Relaxed structures from a DFT study of interstitial H near the interface of Si3N4 on Si(001)

They can include metastable forms and reference structures, such as a clean host or a free molecule. Learned potentials proposed many of the starting structures, and made any amorphous part.

A periodic cell (H19N72Si163, net moment 1 μB), relaxed in r2SCAN:
254
Lattice="11.5491 0 0 0 11.5491 0 0.5542 0.4135 28.1478" pbc="T T T"
N 6.875 3.53 0.035
Si 6.57 8.949 0.025
N 11.42 5.017 0.103
N 6.573 10.638 0.127
H 0.1 5.993 0.25
N 4.046 3.931 0.474
N 4.166 0.216 0.575
Si 9.727 0.449 0.793
Si 9.934 4.547 0.971
Si 9.729 8.469 0.954
Si 2.487 3.45 1.139
Si 5.65 3.795 1.213
Si 2.555 11.516 1.228
Si 2.82 7.72 1.324
Si 5.655 11.408 1.409
Si 5.219 7.833 1.535
Si 9.972 2.361 2.222
Si 2.129 5.659 2.345
Si 9.773 6.385 2.372
Si 5.889 5.807 2.506
Si 9.638 10.194 2.486
Si 5.998 1.912 2.578
Si 2.165 9.631 2.574
Si 2.27 1.8 2.706
Si 5.72 9.669 2.929
Si 8.04 2.155 3.727
Si 0.186 6.048 3.699
Si 0.205 2.14 3.791
Si 7.878 6.045 3.769
Si 0.101 9.876 3.768
Si 3.97 5.766 3.888
Si 7.827 9.842 3.952
Si 4.149 1.924 4.054
Si 3.842 9.731 4.217
Si 0.181 4.104 5.115
Si 7.929 4.074 5.119
Si 0.165 7.919 5.146
Si 0.164 0.217 5.199
Si 7.895 0.263 5.229
Si 7.854 7.879 5.244
Si 4.046 3.922 5.304
Si 3.951 7.693 5.32
Si 4.005 0.115 5.496
Si 9.827 4.053 6.521
Si 9.808 0.173 6.605
Si 2.062 4.025 6.567
Si 6.02 4.023 6.563
Si 2.02 7.843 6.615
Si 5.931 7.832 6.601
Si 9.807 7.854 6.558
Si 2.012 0.197 6.691
Si 6.012 0.177 6.685
Si 9.808 2.144 7.922
Si 9.808 5.943 7.944
Si 2.035 2.147 7.99
Si 5.973 2.137 7.982
Si 2.052 5.927 7.964
Si 5.962 5.923 7.963
Si 5.969 9.748 7.977
Si 2.065 9.763 7.979
Si 9.803 9.764 7.958
Si 4.005 2.148 9.298
Si 7.904 2.142 9.32
Si 7.881 5.94 9.318
Si 11.707 5.929 9.343
Si 4.005 5.95 9.291
Si 7.879 9.73 9.344
Si 4.016 9.765 9.307
Si 11.682 2.146 9.353
Si 11.712 9.739 9.356
Si 4.01 0.176 10.595
Si 7.879 0.175 10.607
Si 11.713 0.171 10.63
Si 3.992 4.062 10.684
Si 7.869 4.054 10.72
Si 11.711 4.056 10.746
Si 4.009 7.841 10.702
Si 7.863 7.812 10.744
Si 11.724 7.816 10.753
Si 5.938 0.219 11.929
Si 2.101 0.196 11.961
Si 9.79 11.66 11.965
Si 2.107 4.075 12.102
Si 5.904 4.079 12.053
Si 9.789 4.065 12.093
Si 2.117 7.821 12.129
Si 5.909 7.822 12.107
Si 9.789 7.771 12.111
Si 9.792 2.048 13.261
Si 5.859 2.119 13.325
Si 2.067 9.848 13.334
Si 5.966 9.865 13.281
Si 2.14 2.096 13.353
Si 9.784 9.749 13.352
Si 2.137 5.925 13.61
Si 5.87 5.907 13.568
Si 9.798 5.908 13.597
Si 7.839 2.018 14.529
Si 11.719 2.01 14.585
Si 4.039 10.021 14.586
Si 7.851 9.738 14.684
Si 11.697 9.749 14.713
Si 4.004 2.207 14.819
Si 7.803 5.843 14.923
Si 11.759 5.894 14.993
Si 4.02 5.92 15.135
Si 7.85 11.721 15.928
Si 4.116 8.217 15.981
Si 11.612 11.705 15.999
Si 3.992 0.282 16.136
Si 7.869 3.739 16.073
Si 11.751 3.762 16.096
Si 7.766 7.866 16.149
Si 11.832 7.952 16.246
Si 3.986 3.815 16.624
H 9.614 9.783 17.119
Si 9.682 0.686 17.3
Si 9.808 3.166 17.272
Si 9.737 8.297 17.313
Si 2.353 8.66 17.409
Si 6.019 11.718 17.4
Si 1.949 11.761 17.41
Si 5.904 8.541 17.478
Si 6.181 3.23 17.656
Si 1.804 3.313 17.809
N 6.072 10.149 18.173
N 2.078 10.221 18.261
N 1.524 1.595 18.453
N 6.284 1.559 18.46
N 2.789 7.41 18.525
N 9.799 4.015 18.845
N 1.208 4.653 18.799
H 6.395 6.709 18.83
N 5.671 7.42 18.77
N 6.692 4.339 18.938
H 11.576 7.157 18.886
H 6.765 10.108 18.932
N 4.11 5.13 19.405
Si 4.192 6.837 19.429
Si 9.922 11.16 19.434
Si 1.367 7.189 19.502
N 11.116 9.89 19.461
Si 9.812 8.714 19.618
H 2.814 3.201 19.742
Si 8.253 4.065 19.661
Si 11.333 4.304 19.711
Si 1.235 10.089 19.817
Si 0.764 1.363 20.057
N 8.73 10.08 20.122
Si 6.451 1.699 20.229
Si 5.423 4.343 20.195
Si 2.558 4.641 20.175
N 10.655 0.866 20.279
H 10.034 1.651 20.452
N 1.595 8.63 20.523
N 7.877 2.607 20.602
N 0.5 2.96 20.604
N 5.179 2.744 20.727
N 1.821 6.19 20.758
N 1.589 11.51 20.808
H 3.978 10.131 20.921
N 9.285 7.765 20.987
N 8.408 5.047 21.074
H 6.1 8.632 21.092
N 10.955 5.097 21.248
N 4.168 7.189 21.196
N 6.012 0.574 21.51
Si 2.546 7.619 21.506
H 6.538 5.869 21.603
Si 8.339 9.215 21.599
N 5.829 5.152 21.676
Si 9.6 6.153 21.673
N 6.616 9.221 21.745
N 3.181 4.399 21.869
N 4 10.405 21.904
Si 11.278 3.521 22.012
Si 8.324 3.593 21.983
Si 4.908 1.822 22.154
Si 4.309 5.714 22.22
Si 2.667 11.487 22.219
Si 5.707 10.585 22.288
N 3.193 1.587 22.355
N 9.819 2.801 22.377
H 11.599 8.729 22.445
Si 2.552 3.136 22.838
H 11.037 11.556 22.792
N 11.308 7.964 23.042
N 2.405 8.062 23.085
N 0.852 3.062 23.188
N 8.967 9.542 23.229
N 9.288 6.418 23.412
N 8.009 3.805 23.701
N 5.455 2.046 23.823
Si 9.821 8.083 23.819
N 2.107 10.844 23.796
N 10.902 11.519 23.802
N 8.239 0.951 23.854
Si 9.133 2.418 23.889
N 4.242 5.963 23.938
Si 1.108 7.428 23.926
N 6.062 10.834 24.003
N 1.367 5.791 24.105
H 4.443 7.913 24.242
Si 9.239 11.083 24.169
Si 2.678 9.244 24.269
Si 6.602 0.892 24.439
N 3.079 3.527 24.411
H 0.608 5.275 24.536
Si 8.402 5.321 24.471
Si 2.843 5.213 24.747
N 4.307 8.824 24.676
Si 12.016 2.755 24.812
Si 0.81 11.539 24.762
N 7.06 6.295 24.902
Si 5.51 5.641 25.03
N 10.306 2.508 25.058
Si 4.479 2.801 25.076
N 1.417 8.442 25.309
Si 5.559 9.772 25.271
N 1.306 1.486 25.521
N 10.109 8.395 25.547
N 5.255 4.139 25.808
N 11.964 4.081 25.9
N 8.825 10.839 25.852
N 9.129 4.875 26.008
N 11.896 10.718 26.14
N 6.592 1.008 26.19
Si 10.326 3.714 26.238
Si 11.678 9.037 26.244
N 3.941 1.725 26.318
N 7 8.837 26.284
Si 8.835 9.225 26.344
N 2.827 5.349 26.498
Si 6.789 7.072 26.452
N 4.771 10.569 26.529
N 5.214 6.521 26.593
Si 2.317 1.714 26.924
Si 5.052 0.627 26.996
H 4.027 10.041 26.966
Si 8.016 11.936 27.024
Si 4.453 5.066 27.078
Si 1.433 4.574 27.154
H 10.274 3.255 27.627
Si 8.599 5.077 27.672
N 7.814 6.581 27.7
Si 12.011 11.07 27.815
N 9.047 1.324 27.905
N 2.069 3.176 27.935
H 2.988 8.315 28.043
N 11.619 9.244 28.021
N 2.046 11.882 27.99
H 7.759 2.973 28.115
H 8.416 7.307 28.074
N 8.856 9.004 28.059

A periodic cell (H19N72Si163, net moment 1 μB), relaxed in r2SCAN:
254
Lattice="11.5491 0 0 0 11.5491 0 0.5542 0.4135 28.1478" pbc="T T T"
N 6.852 3.533 0.019
N 11.391 5.034 0.079
Si 6.569 8.95 0.066
N 6.549 10.638 0.115
H 0.13 5.978 0.308
N 4.038 3.93 0.466
N 4.154 0.21 0.572
Si 9.711 0.458 0.808
Si 9.92 4.558 0.986
Si 9.721 8.465 0.979
Si 2.477 3.466 1.156
Si 5.643 3.798 1.222
Si 2.544 11.518 1.246
Si 2.814 7.729 1.325
Si 5.644 11.415 1.42
Si 5.208 7.827 1.549
Si 9.967 2.371 2.223
Si 2.126 5.67 2.347
Si 9.768 6.392 2.378
Si 5.887 5.806 2.515
Si 9.632 10.206 2.484
Si 5.991 1.918 2.581
Si 2.16 9.636 2.579
Si 2.263 1.806 2.706
Si 5.719 9.674 2.93
Si 8.034 2.163 3.726
Si 0.184 6.056 3.704
Si 0.198 2.148 3.792
Si 7.874 6.051 3.775
Si 0.099 9.884 3.771
Si 3.966 5.774 3.89
Si 7.826 9.848 3.953
Si 4.142 1.932 4.055
Si 3.84 9.732 4.219
Si 0.183 4.109 5.113
Si 7.93 4.079 5.12
Si 0.167 7.926 5.147
Si 0.163 0.224 5.199
Si 7.893 0.271 5.226
Si 7.853 7.888 5.245
Si 4.045 3.928 5.304
Si 3.947 7.7 5.324
Si 4.004 0.121 5.49
Si 9.83 4.059 6.519
Si 9.807 0.18 6.602
Si 2.062 4.03 6.568
Si 6.019 4.034 6.562
Si 2.018 7.845 6.619
Si 5.929 7.839 6.602
Si 9.809 7.859 6.556
Si 2.013 0.199 6.689
Si 6.01 0.187 6.682
Si 9.813 2.15 7.914
Si 9.812 5.949 7.936
Si 9.802 9.771 7.948
Si 5.976 2.148 7.978
Si 2.043 2.15 7.985
Si 2.054 5.93 7.963
Si 5.966 5.932 7.96
Si 2.065 9.767 7.976
Si 5.969 9.758 7.971
Si 11.689 2.149 9.347
Si 4.01 2.152 9.296
Si 7.911 2.151 9.313
Si 7.886 5.95 9.312
Si 11.71 5.933 9.337
Si 4.008 5.955 9.288
Si 7.88 9.741 9.336
Si 11.711 9.748 9.349
Si 4.016 9.773 9.306
Si 4.018 0.184 10.597
Si 7.891 0.184 10.599
Si 11.716 0.176 10.627
Si 4 4.067 10.682
Si 7.881 4.065 10.713
Si 11.717 4.06 10.74
Si 4.012 7.845 10.699
Si 7.868 7.821 10.739
Si 11.724 7.822 10.742
Si 5.952 0.222 11.919
Si 2.105 0.204 11.957
Si 5.918 4.085 12.039
Si 9.797 11.674 11.963
Si 2.111 4.081 12.092
Si 9.798 4.073 12.086
Si 2.114 7.833 12.115
Si 5.915 7.827 12.097
Si 9.794 7.785 12.101
Si 2.145 2.105 13.349
Si 5.882 2.127 13.308
Si 9.805 2.061 13.263
Si 9.797 9.759 13.348
Si 2.077 9.854 13.328
Si 5.979 9.867 13.271
Si 2.137 5.936 13.593
Si 5.88 5.91 13.554
Si 9.804 5.921 13.585
Si 7.854 2.022 14.526
Si 11.726 2.025 14.591
Si 4.051 10.021 14.57
Si 7.865 9.737 14.67
Si 11.712 9.78 14.71
Si 4.025 2.193 14.786
Si 7.811 5.849 14.912
Si 11.761 5.928 14.983
Si 4.022 5.929 15.109
Si 7.848 11.717 15.916
Si 4.128 8.217 15.97
Si 11.641 11.725 16.017
Si 4.01 0.283 16.121
Si 7.873 3.75 16.069
Si 11.72 3.795 16.093
Si 7.77 7.868 16.141
Si 11.844 7.978 16.242
Si 3.999 3.808 16.559
H 9.604 9.789 17.166
Si 9.679 0.682 17.274
Si 9.802 3.151 17.271
Si 9.741 8.296 17.297
Si 2.363 8.683 17.384
Si 6.026 11.698 17.373
Si 1.993 11.786 17.388
Si 5.913 8.537 17.461
Si 6.173 3.229 17.619
Si 1.814 3.31 17.718
N 6.068 10.139 18.19
N 2.118 10.251 18.264
N 6.281 1.552 18.446
N 1.626 1.634 18.496
N 2.782 7.45 18.562
H 6.395 6.676 18.803
N 5.677 7.394 18.76
N 9.82 3.997 18.872
N 6.663 4.339 18.94
N 1.348 4.524 18.946
H 11.587 7.194 18.91
H 6.825 10.102 18.884
N 4.035 5.117 19.441
Si 4.196 6.854 19.406
N 11.129 9.89 19.444
Si 9.913 11.145 19.379
Si 1.361 7.352 19.541
Si 9.824 8.7 19.6
Si 8.242 4.072 19.658
Si 11.341 4.248 19.752
Si 1.24 10.146 19.772
Si 0.734 1.36 20.024
N 8.744 10.062 20.11
N 10.642 0.85 20.243
Si 6.444 1.684 20.181
Si 5.393 4.319 20.173
Si 2.48 4.924 20.241
H 10.019 1.634 20.412
N 7.838 2.62 20.604
N 1.637 8.749 20.564
N 5.126 2.71 20.697
N 0.504 2.911 20.658
N 1.749 6.347 20.821
H 4.035 10.268 20.843
N 1.589 11.54 20.808
N 9.31 7.756 20.987
H 6.157 8.695 20.992
N 8.404 5.046 21.083
H 3.046 1.785 21.183
N 4.165 7.186 21.192
N 10.963 5.062 21.269
N 6.027 0.566 21.503
Si 2.585 7.733 21.532
H 6.546 5.776 21.617
Si 8.366 9.21 21.592
N 5.792 5.102 21.665
Si 9.605 6.149 21.682
N 6.635 9.214 21.729
N 3.097 4.394 21.797
N 4.01 10.402 21.857
Si 11.242 3.484 22.035
Si 8.309 3.586 21.986
N 3.173 1.62 22.192
Si 5.001 1.822 22.164
Si 4.307 5.727 22.208
Si 2.626 11.378 22.215
Si 5.728 10.565 22.291
N 9.787 2.768 22.382
H 11.593 8.741 22.462
H 11.028 11.576 22.793
Si 2.478 3.211 22.851
N 11.315 7.964 23.052
N 2.419 8.092 23.119
N 0.819 3.053 23.217
N 8.975 9.535 23.226
N 9.296 6.409 23.417
N 7.986 3.8 23.699
N 5.41 1.994 23.829
Si 9.824 8.078 23.832
N 2.133 10.856 23.813
N 10.904 11.518 23.804
N 8.224 0.938 23.853
Si 9.103 2.411 23.904
N 4.227 5.941 23.916
Si 1.114 7.434 23.933
N 6.064 10.808 23.999
N 1.374 5.788 24.092
H 4.458 7.919 24.219
Si 9.236 11.072 24.177
Si 2.689 9.236 24.341
N 3.097 3.52 24.372
Si 6.6 0.855 24.459
H 0.614 5.281 24.542
Si 8.394 5.32 24.478
N 4.324 8.811 24.684
Si 11.979 2.743 24.846
Si 2.839 5.213 24.76
Si 0.8 11.546 24.78
N 7.047 6.297 24.881
Si 5.503 5.637 25.023
N 10.278 2.508 25.07
Si 4.47 2.79 25.096
N 1.415 8.437 25.329
Si 5.579 9.752 25.295
N 1.307 1.49 25.521
N 10.104 8.397 25.552
N 5.244 4.134 25.79
N 8.811 10.832 25.849
N 11.947 4.087 25.898
N 9.111 4.874 26.007
N 11.898 10.715 26.145
N 6.577 1.005 26.188
N 3.926 1.722 26.318
Si 10.305 3.719 26.256
N 6.988 8.836 26.268
Si 11.667 9.037 26.27
Si 6.776 7.076 26.444
Si 8.821 9.221 26.357
N 2.82 5.333 26.489
N 4.739 10.574 26.501
N 5.199 6.514 26.566
Si 5.038 0.619 27.01
Si 2.306 1.715 26.952
H 4.071 10.014 27.015
Si 8.008 11.934 27.037
Si 4.45 5.061 27.083
Si 1.414 4.574 27.165
H 10.27 3.242 27.633
Si 8.585 5.08 27.685
N 7.804 6.585 27.678
Si 11.997 11.077 27.834
N 9.044 1.328 27.89
N 2.059 3.181 27.932
H 2.991 8.331 28.039
N 11.604 9.248 28.026
N 2.039 11.88 27.992
H 7.747 2.979 28.118
H 8.386 7.312 28.081
N 8.847 9.004 28.063

A periodic cell (H19N72Si163, charge -1), relaxed in r2SCAN:
254
Lattice="11.5491 0 0 0 11.5491 0 0.5542 0.4135 28.1478" pbc="T T T"
N 6.857 3.527 0.04
Si 6.562 8.946 0.046
N 11.399 5.026 0.091
N 6.564 10.634 0.139
H 0.097 5.995 0.259
N 4.029 3.938 0.47
N 4.156 0.23 0.584
Si 9.71 0.46 0.795
Si 9.921 4.556 0.978
Si 9.718 8.47 0.976
Si 2.471 3.462 1.144
Si 5.631 3.8 1.217
Si 2.546 11.524 1.242
Si 2.809 7.729 1.331
Si 5.644 11.414 1.417
Si 5.205 7.838 1.55
Si 9.961 2.371 2.218
Si 2.116 5.667 2.345
Si 9.765 6.391 2.376
Si 5.875 5.811 2.51
Si 9.625 10.21 2.485
Si 5.984 1.919 2.58
Si 2.157 9.643 2.579
Si 2.258 1.811 2.707
Si 5.706 9.68 2.936
Si 8.027 2.17 3.725
Si 0.176 6.062 3.704
Si 0.192 2.155 3.79
Si 7.864 6.057 3.77
Si 0.091 9.891 3.77
Si 3.956 5.779 3.89
Si 7.816 9.856 3.954
Si 4.136 1.938 4.057
Si 3.83 9.742 4.225
Si 0.17 4.116 5.112
Si 7.916 4.087 5.116
Si 0.155 7.934 5.143
Si 0.153 0.232 5.196
Si 7.88 0.279 5.226
Si 7.84 7.894 5.241
Si 4.034 3.935 5.303
Si 3.937 7.708 5.321
Si 3.991 0.132 5.496
Si 9.813 4.069 6.516
Si 9.794 0.191 6.6
Si 2.049 4.041 6.564
Si 6.007 4.042 6.562
Si 5.918 7.849 6.601
Si 2.008 7.858 6.615
Si 9.795 7.871 6.553
Si 1.999 0.214 6.69
Si 5.999 0.197 6.686
Si 9.794 2.163 7.916
Si 9.795 5.96 7.933
Si 9.788 9.782 7.949
Si 2.022 2.165 7.989
Si 5.961 2.158 7.982
Si 2.038 5.943 7.959
Si 5.952 5.942 7.96
Si 2.051 9.78 7.975
Si 5.956 9.768 7.975
Si 3.991 2.168 9.297
Si 7.893 2.163 9.319
Si 11.667 2.166 9.349
Si 11.692 5.946 9.331
Si 3.991 5.97 9.286
Si 7.871 5.961 9.312
Si 4.002 9.79 9.306
Si 7.868 9.754 9.341
Si 11.697 9.763 9.347
Si 3.999 0.2 10.599
Si 7.873 0.198 10.607
Si 11.694 0.192 10.625
Si 3.98 4.085 10.682
Si 7.863 4.081 10.716
Si 11.693 4.079 10.738
Si 7.854 7.833 10.738
Si 11.704 7.834 10.733
Si 3.995 7.862 10.696
Si 5.931 0.241 11.927
Si 2.081 0.222 11.956
Si 5.897 4.103 12.044
Si 9.78 11.689 11.97
Si 2.086 4.098 12.091
Si 9.779 4.09 12.094
Si 2.09 7.848 12.107
Si 5.899 7.847 12.096
Si 9.782 7.802 12.101
Si 2.119 2.124 13.349
Si 5.862 2.147 13.317
Si 9.786 2.078 13.27
Si 2.044 9.867 13.32
Si 5.958 9.885 13.278
Si 9.779 9.771 13.353
Si 5.863 5.935 13.556
Si 9.785 5.943 13.59
Si 2.112 5.956 13.587
Si 7.836 2.051 14.535
Si 11.706 2.032 14.6
Si 4.014 10.036 14.557
Si 7.849 9.761 14.678
Si 11.687 9.788 14.72
Si 3.994 2.232 14.783
Si 7.797 5.881 14.914
Si 11.744 5.934 14.987
Si 3.992 5.956 15.094
Si 7.827 11.742 15.918
Si 4.107 8.241 15.965
Si 11.61 11.733 16.031
Si 3.974 0.3 16.087
Si 7.843 3.789 16.07
Si 11.692 3.799 16.105
Si 7.757 7.897 16.156
Si 11.828 7.983 16.25
Si 3.972 3.873 16.548
H 9.606 9.783 17.158
Si 9.65 0.686 17.299
Si 9.765 3.178 17.291
Si 9.735 8.294 17.326
Si 5.979 11.78 17.343
Si 2.357 8.675 17.404
Si 1.974 11.788 17.395
Si 5.885 8.578 17.468
Si 6.123 3.298 17.609
Si 1.796 3.318 17.73
N 6.019 10.196 18.151
N 6.14 1.683 18.313
N 2.109 10.246 18.255
N 1.611 1.64 18.474
N 2.777 7.42 18.548
N 5.647 7.401 18.73
H 6.392 6.712 18.801
N 9.799 4.03 18.873
N 6.648 4.38 18.929
N 1.336 4.525 18.949
H 11.592 7.179 18.918
H 6.721 10.187 18.9
N 4.033 5.072 19.448
Si 4.194 6.808 19.407
N 11.136 9.888 19.439
Si 9.889 11.138 19.412
Si 1.368 7.323 19.552
Si 9.855 8.685 19.642
H 7.511 0.398 19.728
Si 8.208 4.099 19.683
Si 11.326 4.248 19.763
Si 1.246 10.145 19.794
Si 0.763 1.355 20.046
N 8.774 10.007 20.135
N 10.647 0.856 20.227
Si 6.583 1.491 20.158
Si 5.39 4.215 20.188
Si 2.484 4.88 20.267
H 10.025 1.642 20.396
N 7.82 2.689 20.625
N 1.651 8.729 20.553
N 5.181 2.603 20.651
N 0.49 2.912 20.65
N 1.766 6.326 20.828
N 1.589 11.532 20.809
H 4.019 10.212 20.894
N 9.336 7.743 21.018
N 8.401 5.085 21.104
H 6.123 8.63 21.09
N 4.179 7.152 21.187
N 10.969 5.058 21.284
Si 2.606 7.722 21.535
N 5.997 0.528 21.611
H 6.544 5.708 21.599
Si 8.352 9.19 21.611
N 5.784 5.041 21.671
Si 9.619 6.143 21.703
N 3.101 4.348 21.812
N 6.628 9.191 21.774
N 3.982 10.351 21.905
Si 11.253 3.472 22.046
Si 8.299 3.606 21.991
Si 4.927 1.778 22.132
Si 4.305 5.673 22.204
Si 2.669 11.466 22.226
Si 5.701 10.553 22.331
N 3.195 1.559 22.368
N 9.785 2.783 22.397
H 11.604 8.762 22.492
Si 2.522 3.079 22.835
H 11.024 11.564 22.809
N 11.321 7.976 23.066
N 2.426 8.07 23.124
N 0.831 3.018 23.213
N 8.971 9.53 23.248
N 9.313 6.409 23.444
N 7.994 3.813 23.717
N 5.446 2.037 23.831
Si 9.829 8.08 23.841
N 2.102 10.832 23.812
N 10.894 11.516 23.82
N 8.224 0.938 23.878
Si 9.099 2.414 23.907
N 4.229 5.932 23.914
Si 1.117 7.422 23.937
N 6.054 10.798 24.047
N 1.366 5.779 24.084
Si 9.228 11.075 24.186
H 4.438 7.913 24.264
Si 2.675 9.243 24.322
Si 6.579 0.872 24.442
N 3.083 3.516 24.381
H 0.598 5.261 24.5
Si 8.4 5.321 24.487
Si 2.832 5.19 24.737
N 4.3 8.808 24.725
Si 11.984 2.734 24.835
Si 0.805 11.532 24.775
N 7.05 6.295 24.9
Si 5.501 5.631 25.02
N 10.277 2.503 25.078
Si 4.474 2.788 25.068
N 1.413 8.422 25.337
Si 5.553 9.757 25.319
N 1.291 1.479 25.541
N 10.105 8.389 25.571
N 5.238 4.134 25.803
N 11.948 4.08 25.897
N 8.818 10.83 25.871
N 9.116 4.878 26.027
N 6.575 0.998 26.2
N 11.899 10.706 26.152
N 3.925 1.726 26.322
Si 10.31 3.715 26.252
N 6.986 8.831 26.307
Si 11.671 9.028 26.267
Si 8.827 9.219 26.365
N 2.812 5.335 26.483
Si 6.771 7.066 26.455
N 5.194 6.515 26.577
N 4.749 10.565 26.56
Si 2.307 1.715 26.939
Si 5.036 0.63 27.006
H 4.02 10.038 27.02
Si 8 11.934 27.034
Si 4.438 5.061 27.07
Si 1.415 4.574 27.151
H 10.281 3.259 27.641
Si 8.582 5.076 27.688
N 7.788 6.575 27.707
Si 12 11.074 27.826
N 9.029 1.332 27.905
N 2.052 3.182 27.94
H 2.98 8.325 28.049
N 11.608 9.246 28.039
N 2.037 11.885 28.002
H 7.745 2.971 28.128
H 8.386 7.306 28.084
N 8.845 8.993 28.077
